Relaxed crystal structures

NiZn (Cmmm), relaxed in r2SCAN:
{"group": "Cmmm", "cell": {"a": 20.505, "b": 2.787, "c": 4.059}, "sites": [["Ni", "2a", 0, 0, 0], ["Ni", "4h", 0.0983, 0, 0.5], ["Ni", "4g", 0.1991, 0, 0], ["Zn", "2c", 0.5, 0, 0.5], ["Zn", "4g", 0.4, 0, 0], ["Zn", "4h", 0.3021, 0, 0.5]]}

Ni7Zn9 (P4/mmm), relaxed in r2SCAN:
{"group": "P4/mmm", "cell": {"a": 7.475, "c": 3.386}, "sites": [["Zn", "1a", 0, 0, 0], ["Ni", "1c", 0.5, 0.5, 0], ["Ni", "2f", 0, 0.5, 0], ["Ni", "4j", 0.2487, 0.2487, 0], ["Zn", "4m", 0.2602, 0, 0.5], ["Zn", "4o", 0.2518, 0.5, 0.5]]}

Ni7PdZn8 (P4/mmm), no spin, relaxed in r2SCAN:
{"group": "P4/mmm", "cell": {"a": 7.678, "c": 3.223}, "sites": [["Pd", "1a", 0, 0, 0], ["Ni", "1c", 0.5, 0.5, 0], ["Ni", "2f", 0, 0.5, 0], ["Ni", "4j", 0.2536, 0.2536, 0], ["Zn", "4m", 0.2601, 0, 0.5], ["Zn", "4o", 0.2517, 0.5, 0.5]]}

Ni2Zn3 (P4/m), relaxed in r2SCAN:
{"group": "P4/m", "cell": {"a": 5.857, "c": 3.493}, "sites": [["Zn", "1a", 0, 0, 0], ["Ni", "4j", 0.3913, 0.2004, 0], ["Zn", "4k", 0.1046, 0.313, 0.5], ["Zn", "1d", 0.5, 0.5, 0.5]]}

Ni3Zn5 (P4/mmm), relaxed in r2SCAN:
{"group": "P4/mmm", "cell": {"a": 5.302, "c": 3.439}, "sites": [["Zn", "1a", 0, 0, 0], ["Ni", "1c", 0.5, 0.5, 0], ["Ni", "2f", 0, 0.5, 0], ["Zn", "4k", 0.2579, 0.2579, 0.5]]}

NiZn (Pmma), relaxed in PBEsol:
{"group": "Pmma", "cell": {"a": 8.252, "b": 2.657, "c": 4.191}, "sites": [["Ni", "2a", 0, 0, 0], ["Zn", "2d", 0, 0.5, 0.5], ["Ni", "2e", 0.25, 0, 0.4103], ["Zn", "2f", 0.25, 0.5, 0.9181]]}

Ni5Zn7 (Pmmm), relaxed in r2SCAN:
{"group": "Pmmm", "cell": {"a": 11.146, "b": 3.764, "c": 3.408}, "sites": [["Zn", "1a", 0, 0, 0], ["Ni", "2k", 0.1657, 0.5, 0], ["Ni", "2i", 0.3369, 0, 0], ["Ni", "1f", 0.5, 0.5, 0], ["Zn", "1g", 0, 0.5, 0.5], ["Zn", "2j", 0.1757, 0, 0.5], ["Zn", "2l", 0.3348, 0.5, 0.5], ["Zn", "1d", 0.5, 0, 0.5]]}

Ni3Zn5 (Cmmm), relaxed in r2SCAN:
{"group": "Cmmm", "cell": {"a": 10.548, "b": 5.308, "c": 3.455}, "sites": [["Zn", "2a", 0, 0, 0], ["Ni", "2b", 0.5, 0, 0], ["Ni", "4g", 0.2428, 0, 0], ["Zn", "8q", 0.1292, 0.2623, 0.5]]}

Ni2Zn3 (P4132), relaxed in r2SCAN:
{"group": "P4_132", "cell": {"a": 6.262}, "sites": [["Ni", "8c", 0.0559, 0.0559, 0.0559], ["Zn", "12d", 0.125, 0.1976, 0.4476]]}

Ni2Zn3 (P21/m), relaxed in r2SCAN:
{"group": "P2_1/m", "cell": {"a": 5.839, "b": 7.016, "c": 5.844, "beta": 90.09}, "sites": [["Zn", "2e", 0.8033, 0.25, 0.897], ["Ni", "2e", 0.1949, 0.25, 0.0968], ["Ni", "2e", 0.5996, 0.25, 0.2969], ["Ni", "2e", 0.4086, 0.25, 0.7054], ["Ni", "2e", -0.0058, 0.25, 0.5015], ["Zn", "4f", 0.8953, -0.0001, 0.2088], ["Zn", "4f", 0.302, 0.0104, 0.4049], ["Zn", "2b", 0.5, 0, 0]]}
